Relaxed structures: Fm-3m Ir(100) on P-3m1 Sc2C(10-10)

10 cells of Ir(100) on 4 of Sc2C(10-10), with [011] along [0001]; the film is strained by +4.2% and −1.9% in the plane and −0.8% along its normal. The learned potential PET-MAD placed the film on the substrate, for up to three pairs of terminations. DFT then relaxed up to 6 Å on each side of the interface, with the rest of the substrate held and the rest of the film rigid, and the same atoms of each slab alone.

The interface (C16Ir70Sc32), relaxed in r2SCAN+rVV10:
118
Lattice="0 5.645 0 -13.2889 0 0 0 0 35.84" pbc="T T F"
Sc -9.975 1.408 6.602
Sc -6.652 1.408 6.602
Sc -3.33 1.408 6.602
Sc -0.008 1.408 6.602
C -11.637 0.271 7.372
C -8.314 0.271 7.372
C -4.992 0.271 7.372
C -1.67 0.271 7.372
Sc -9.971 4.574 8.229
Sc -6.649 4.574 8.229
Sc -3.327 4.574 8.229
Sc -0.005 4.574 8.229
Sc -11.63 1.338 9.336
Sc -8.307 1.338 9.336
Sc -4.985 1.338 9.336
Sc -1.663 1.338 9.336
C -9.968 0.024 10.219
C -6.646 0.024 10.219
C -3.324 0.024 10.219
C -0.002 0.024 10.219
Sc -11.629 4.438 11.164
Sc -8.306 4.438 11.164
Sc -4.984 4.438 11.164
Sc -1.662 4.438 11.164
Sc -9.962 1.088 12.411
Sc -3.33 1.087 12.411
Sc -0.001 1.109 12.365
Sc -6.646 1.073 12.459
C -11.63 5.405 13.091
C -1.662 5.405 13.091
C -8.293 5.349 13.171
C -4.999 5.348 13.172
Sc -10.001 3.998 13.741
Sc -3.291 3.998 13.741
Sc -0.001 4.011 13.691
Sc -6.646 4.016 13.901
Sc -11.686 0.341 15.456
Sc -1.607 0.341 15.456
Sc -8.394 0.272 15.591
Sc -4.899 0.272 15.591
C -0.002 4.536 15.728
C -10.126 4.511 15.786
C -3.167 4.511 15.786
Sc -11.747 3.029 16.139
Sc -1.546 3.029 16.139
C -6.647 4.481 16.093
Sc -8.502 3.035 16.183
Sc -4.791 3.035 16.183
Ir -10.511 4.608 17.838
Ir -2.782 4.608 17.838
Ir -0.002 4.62 17.795
Ir -0.002 1.636 17.934
Ir -10.574 1.627 17.993
Ir -2.719 1.627 17.993
Ir -7.916 4.627 18.064
Ir -5.378 4.628 18.064
Ir -7.951 1.599 18.15
Ir -5.342 1.599 18.15
Ir -11.957 3.12 19.734
Ir -1.337 3.121 19.734
Ir -11.957 0.247 19.824
Ir -1.336 0.247 19.824
Ir -9.303 3.124 19.83
Ir -3.991 3.124 19.83
Ir -9.297 0.223 19.932
Ir -3.997 0.223 19.932
Ir -6.647 3.101 19.9
Ir -6.647 0.253 20.039
Ir -10.648 1.712 21.742
Ir -2.646 1.712 21.742
Ir -0.002 1.7 21.705
Ir -0.002 4.487 21.722
Ir -7.99 1.714 21.792
Ir -5.303 1.714 21.792
Ir -10.655 4.492 21.755
Ir -7.989 4.48 21.812
Ir -5.305 4.48 21.812
Ir -2.638 4.492 21.755
Ir -11.962 0.276 23.662
Ir -9.305 0.276 23.662
Ir -6.647 0.276 23.662
Ir -3.989 0.276 23.662
Ir -1.331 0.276 23.662
Ir -11.962 3.099 23.662
Ir -9.305 3.099 23.662
Ir -6.647 3.099 23.662
Ir -3.989 3.099 23.662
Ir -1.331 3.099 23.662
Ir -10.633 1.687 25.576
Ir -7.975 1.687 25.576
Ir -5.317 1.687 25.576
Ir -2.66 1.687 25.576
Ir -0.002 1.687 25.576
Ir -10.633 4.51 25.576
Ir -7.975 4.51 25.576
Ir -5.317 4.51 25.576
Ir -2.66 4.51 25.576
Ir -0.002 4.51 25.576
Ir -11.96 0.274 27.486
Ir -9.302 0.274 27.486
Ir -6.644 0.274 27.486
Ir -3.987 0.274 27.486
Ir -1.329 0.274 27.486
Ir -11.96 3.096 27.486
Ir -9.302 3.096 27.486
Ir -6.644 3.096 27.486
Ir -3.987 3.096 27.486
Ir -1.329 3.096 27.486
Ir -13.286 1.683 29.287
Ir -10.628 1.683 29.287
Ir -7.971 1.683 29.287
Ir -5.313 1.683 29.287
Ir -2.655 1.683 29.287
Ir -13.286 4.505 29.287
Ir -10.628 4.505 29.287
Ir -7.971 4.505 29.287
Ir -5.313 4.505 29.287
Ir -2.655 4.505 29.287

The strained slab of Fm-3m Ir(100) alone (Ir70), relaxed in r2SCAN+rVV10:
70
Lattice="0 5.645 0 -13.2889 0 0 0 0 25.6" pbc="T T F"
Ir -10.635 1.702 7.193
Ir -7.977 1.702 7.193
Ir -5.319 1.702 7.193
Ir -2.661 1.702 7.193
Ir -0.003 1.702 7.193
Ir -10.635 4.524 7.193
Ir -7.977 4.524 7.193
Ir -5.319 4.524 7.193
Ir -2.661 4.524 7.193
Ir -0.003 4.524 7.193
Ir -11.963 0.29 8.982
Ir -9.306 0.29 8.982
Ir -6.648 0.29 8.982
Ir -3.99 0.29 8.982
Ir -1.332 0.29 8.982
Ir -11.963 3.112 8.982
Ir -9.306 3.112 8.982
Ir -6.648 3.112 8.982
Ir -3.99 3.112 8.982
Ir -1.332 3.112 8.982
Ir -10.635 1.702 10.902
Ir -7.977 1.702 10.902
Ir -5.319 1.702 10.902
Ir -2.661 1.702 10.902
Ir -0.004 1.702 10.902
Ir -10.635 4.524 10.902
Ir -7.977 4.524 10.902
Ir -5.319 4.524 10.902
Ir -2.661 4.524 10.902
Ir -0.004 4.524 10.902
Ir -11.964 0.291 12.799
Ir -9.306 0.291 12.799
Ir -6.649 0.291 12.799
Ir -3.991 0.291 12.799
Ir -1.333 0.291 12.799
Ir -11.964 3.114 12.799
Ir -9.306 3.114 12.799
Ir -6.649 3.114 12.799
Ir -3.991 3.114 12.799
Ir -1.333 3.114 12.799
Ir -10.635 1.702 14.713
Ir -7.977 1.702 14.713
Ir -5.319 1.702 14.713
Ir -2.661 1.702 14.713
Ir -0.004 1.702 14.713
Ir -10.635 4.524 14.713
Ir -7.977 4.524 14.713
Ir -5.319 4.524 14.713
Ir -2.661 4.524 14.713
Ir -0.004 4.524 14.713
Ir -11.962 0.288 16.623
Ir -9.304 0.288 16.623
Ir -6.646 0.288 16.623
Ir -3.988 0.288 16.623
Ir -1.331 0.288 16.623
Ir -11.962 3.111 16.623
Ir -9.304 3.111 16.623
Ir -6.646 3.111 16.623
Ir -3.988 3.111 16.623
Ir -1.331 3.111 16.623
Ir -10.63 1.697 18.424
Ir -7.972 1.697 18.424
Ir -5.314 1.697 18.424
Ir -2.657 1.697 18.424
Ir 0.001 1.697 18.424
Ir -10.63 4.52 18.424
Ir -7.972 4.52 18.424
Ir -5.314 4.52 18.424
Ir -2.657 4.52 18.424
Ir 0.001 4.52 18.424
